Relaxed surfaces of GaGeO3 (C2/c)

Miller indices refer to the conventional cell with roughly a = 10.0 Å, b = 8.9 Å, c = 5.5 Å, beta = 106.5°. A slab's termination, or an adsorbate's site, needn't be the most stable one. Unless it was free, the lattice is the bulk crystal's, which may come from another functional.

A (11-1) slab (12 Ga, 12 Ge and 36 O atoms), relaxed in r2SCAN with the first 22 atoms held:
60
Lattice="6.7957 0 0 -0.5303 7.7727 0 0 0 27.6542" pbc="T T F"
Ge 3.205 7.672 11.482
Ge 1.886 2.915 11.571
O 0.468 1.913 11.892
O 1.45 4.562 12.073
Ga 5.324 2.587 12.234
O 6.275 6.656 12.202
O 3.379 2.579 12.379
Ge 0.131 5.264 12.998
O 2.967 7.502 13.214
O 5.844 3.991 13.57
Ga 3.479 5.008 13.594
Ga 0.969 0.619 14.06
O 5.4 1.635 14.084
O 0.952 5.897 14.44
Ge 4.318 0.363 14.657
O 1.069 3.048 15.275
Ga 5.92 3.04 15.42
O 4.439 6.744 15.452
O 2.999 1.065 15.581
O 3.981 3.713 15.762
Ge 2.562 2.712 16.083
Ge 0.713 5.728 16.173
Ge 3.501 7.58 6.727
O 5.231 7.332 6.879
O 1.947 2.923 7.318
O 1.294 5.974 7.693
Ga -0.216 6.906 7.987
Ga 2.211 4.517 8.165
O 3.709 0.934 8.277
Ga 5.527 2.508 8.465
O 3.978 4.883 8.479
Ge 2.169 1.742 8.61
O 0.655 0.846 8.82
O 5.966 6.433 9.667
O 2.133 3.114 9.812
Ge 4.721 5.229 10.032
O 2.256 0.415 10.724
O 5.418 3.778 10.699
Ga 0.294 0.166 10.87
O 3.516 5.995 11.034
O 5.173 0.883 11.118
O 6.072 4.744 16.536
O 0.403 7.404 16.62
Ga 4.154 5.46 16.784
O 2.193 5.212 16.93
O 5.826 1.849 16.955
Ge 6.524 0.397 17.622
O 2.316 2.513 17.842
O 4.748 6.967 17.988
O 3.794 4.781 18.834
Ge 2.28 3.885 19.044
O 0.471 0.744 19.175
Ga 5.717 3.119 19.189
O 0.739 4.693 19.377
Ga 2.238 1.11 19.489
Ga 4.134 6.494 19.667
O 2.624 7.426 19.961
O 2.501 2.704 20.336
O 5.483 6.067 20.776
Ge 0.418 5.819 20.928

A (110) slab (8 Ga, 8 Ge and 24 O atoms), relaxed in r2SCAN with the first 16 atoms held:
40
Lattice="5.5195 0 0 1.4448 6.6403 0 0 0 26.8893" pbc="T T F"
O 3.61 0.426 11.337
Ge 1.725 5.245 11.32
O 5.836 4.201 11.436
O 3.076 4.111 11.532
Ga 1.38 1.893 11.849
Ge 4.485 4.048 12.58
O 1.784 6.34 12.704
Ga 4.14 0.605 13.205
O 4.67 2.48 13.288
O 4.544 5.487 13.601
O 2.421 1.153 14.084
O 2.295 4.16 14.398
Ga 2.825 6.035 14.48
O 5.18 0.301 14.982
Ge 2.48 2.592 15.106
Ga 5.584 4.747 15.836
O 0.5 0.652 7.266
O 2.92 4.462 7.549
O 6.027 3.721 7.81
Ga 1.658 5.643 8.1
Ge 0.695 2.007 8.306
Ga 4.436 4.394 8.364
O 5.229 6.089 8.635
O 2.13 1.881 9.305
O 4.736 2.169 9.323
Ge 3.548 0.892 9.681
O 2.094 6.059 9.859
O 3.952 2.683 16.061
Ge 5.214 1.469 16.283
O 1.244 2.301 16.345
O 3.476 5.998 16.304
O 4.907 0.992 17.908
Ge 3.193 5.516 17.96
O 1.746 4.563 18.189
O 4.513 4.356 18.427
Ga 4.313 2.456 18.936
O 1.853 0.117 19.161
Ga 1.987 1.911 19.214
Ge 6.063 4.789 19.584
O 5.986 2.797 19.776

A (31-1) slab (16 Ga, 16 Ge and 48 O atoms), relaxed in r2SCAN with the first 32 atoms held:
80
Lattice="7.7908 0 0 -2.4799 10.3892 0 0 0 25.7996" pbc="T T F"
O -0.991 10.203 10.81
O 0.899 2.629 10.911
Ge -1.567 8.525 10.904
Ga 1.532 9.708 10.936
O -0.134 7.563 11.026
O 4.983 5.973 11.149
Ga 3.316 3.828 11.24
O 6.429 0.518 11.265
Ge 6.416 5.011 11.272
O 5.84 3.333 11.366
Ge 1.336 1.233 11.835
O 1.99 5.939 11.881
Ga 3.662 7.023 12.127
O 5.028 8.491 12.203
O 3.009 1.527 12.355
O -0.585 5.241 12.824
O 2.707 8.666 12.976
Ga 4.073 10.134 13.051
O 0.434 0.829 13.298
Ge 1.088 5.535 13.344
O 4.375 3.435 13.813
Ge 3.799 1.757 13.907
Ga 6.899 2.94 13.939
O 3.786 6.25 13.914
O 5.232 0.795 14.029
Ga -1.588 7.449 14.243
O 0.078 9.594 14.152
O 1.525 4.139 14.268
Ge 1.512 8.632 14.274
O 0.936 6.954 14.369
Ge 4.223 4.854 14.838
O 4.877 9.561 14.884
O 4.839 2.191 6.932
Ge 1.464 8.65 7.08
Ga 1.017 0.462 7.334
O 0.037 4.129 7.416
O 0.549 10.304 7.546
Ga 6.157 3.266 7.574
Ge 3.379 5.093 7.564
O 3.623 6.879 7.627
O 5.431 4.942 8.043
Ge 3.707 1.48 8.057
O 2.044 2.122 8.149
Ga -0.65 5.737 8.138
O 2.776 9.321 8.24
O 0.531 7.125 8.341
O 7.009 2.284 8.945
Ge 3.786 8.051 8.891
Ga 0.986 3.388 9.08
O 2.224 4.904 9.19
O 5.455 8.355 9.303
O 4.384 1.701 9.678
O -0.213 5.081 9.951
Ga 1.267 6.495 10.079
O 2.881 7.573 10.342
Ge 6.033 1.904 10.352
Ga 1.282 0.311 15.053
O 2.616 1.743 15.183
O 5.799 5.28 15.534
O 0.325 1.927 15.944
O 2.315 8.632 15.855
Ga 1.591 3.377 15.958
O 3.272 4.281 16.286
Ge 3.862 9.281 16.307
O -0.88 9.994 16.782
O 0.42 4.623 17.047
O 5.912 3.034 17.088
O 5.965 0.349 17.175
Ge 6.459 5.091 17.195
Ge 7.028 1.716 17.351
O 4.775 8.231 17.389
O -0.647 6.892 17.548
Ga 4.21 3.474 17.798
Ga 1.421 6.329 17.792
Ge -1.317 8.54 17.802
O 2.98 2.223 18.17
Ga 1.893 0.766 18.387
O 5.143 4.997 18.368
O 0.268 1.596 18.714
O -0.704 9.434 19.179

A (100) slab (12 Ga, 12 Ge and 36 O atoms), relaxed in r2SCAN with the first 24 atoms held:
60
Lattice="5.5195 0 0 0 9.1444 0 0 0 28.3863" pbc="T T F"
Ga 0.065 1.823 11.785
Ga 2.825 3.693 11.785
Ga 0.065 5.451 11.785
Ga 2.825 7.321 11.785
O 1.106 3.953 12.788
O 3.866 5.191 12.788
O 1.761 0.066 13.175
O 3.355 2.462 13.202
O 0.595 6.682 13.202
O 4.521 9.079 13.175
Ge 3.17 0.869 13.852
Ge 0.41 8.276 13.852
Ge 1.165 3.703 14.535
Ge 3.924 5.441 14.535
O 0.98 2.11 15.184
O 2.574 4.506 15.211
O 5.333 4.638 15.211
O 3.739 7.034 15.184
O 3.229 0.619 15.598
O 0.469 8.525 15.598
Ga 1.51 0.879 16.601
Ga 4.27 2.749 16.601
Ga 1.51 6.395 16.601
Ga 4.27 8.265 16.601
Ga 1.372 2.294 6.717
O 5.07 8.253 7.88
O 2.442 1.14 8.016
O 5.2 2.191 8.257
O 3.36 4.436 8.258
O 0.635 4.597 8.274
Ga 4.248 0.618 8.373
O 1.94 6.968 8.706
Ge 4.805 3.759 8.986
Ge 2.052 5.259 9.06
Ge 0.397 7.639 9.273
Ge 2.163 1.051 9.803
O 3.745 0.437 10.171
O 0.887 9.078 10.212
O 5.06 6.577 10.358
O 1.932 2.624 10.467
O 4.605 3.868 10.74
O 1.94 5.186 10.817
O 5.249 0.704 17.646
O 2.395 8.53 17.569
O 2.402 1.949 17.92
O 4.794 7.139 18.029
O 0.589 4.135 18.215
O 3.447 4.638 18.174
Ge 2.172 3.521 18.583
Ge 3.937 6.078 19.113
Ge 2.283 8.458 19.326
Ge 5.049 0.813 19.4
O 2.394 6.749 19.68
Ga 0.086 3.954 20.013
O 0.975 0.136 20.129
O 4.654 2.382 20.13
O 3.7 9.12 20.112
O 1.892 3.433 20.371
O 4.784 5.463 20.506
Ga 2.962 2.279 21.67
